Relaxed surfaces of La7Po8 (Fm-3m)

Miller indices refer to the conventional cell with roughly a = 13.1 Å. A slab's termination, or an adsorbate's site, needn't be the most stable one. Unless it was free, the lattice is the bulk crystal's, which may come from another functional.

A (100) slab (14 La and 16 Po atoms), relaxed in r2SCAN+rVV10 with the first 15 atoms held:
30
Lattice="9.3001 0 0 0 9.3001 0 0 0 25.601" pbc="T T F"
La 0 0 11.205
La 4.65 0 11.205
Po 2.393 2.393 11.205
Po 6.907 2.393 11.205
La 0 4.65 11.205
Po 2.393 6.907 11.205
Po 6.907 6.907 11.205
Po 4.65 4.65 14.396
Po 4.65 0 14.493
La 2.325 2.325 14.493
La 6.975 2.325 14.493
Po 0 4.65 14.493
La 2.325 6.975 14.493
La 6.975 6.975 14.493
Po 0 0 14.59
Po 4.65 4.65 7.501
Po 0 0 7.66
Po 4.65 0 7.698
Po 0 4.65 7.698
La 2.315 2.315 8.085
La 6.985 2.315 8.085
La 2.315 6.985 8.085
La 6.985 6.985 8.085
La 4.65 0 17.636
La 0 4.65 17.636
La 4.65 4.65 17.598
Po 2.32 2.32 17.894
Po 6.98 2.32 17.894
Po 2.32 6.98 17.894
Po 6.98 6.98 17.894
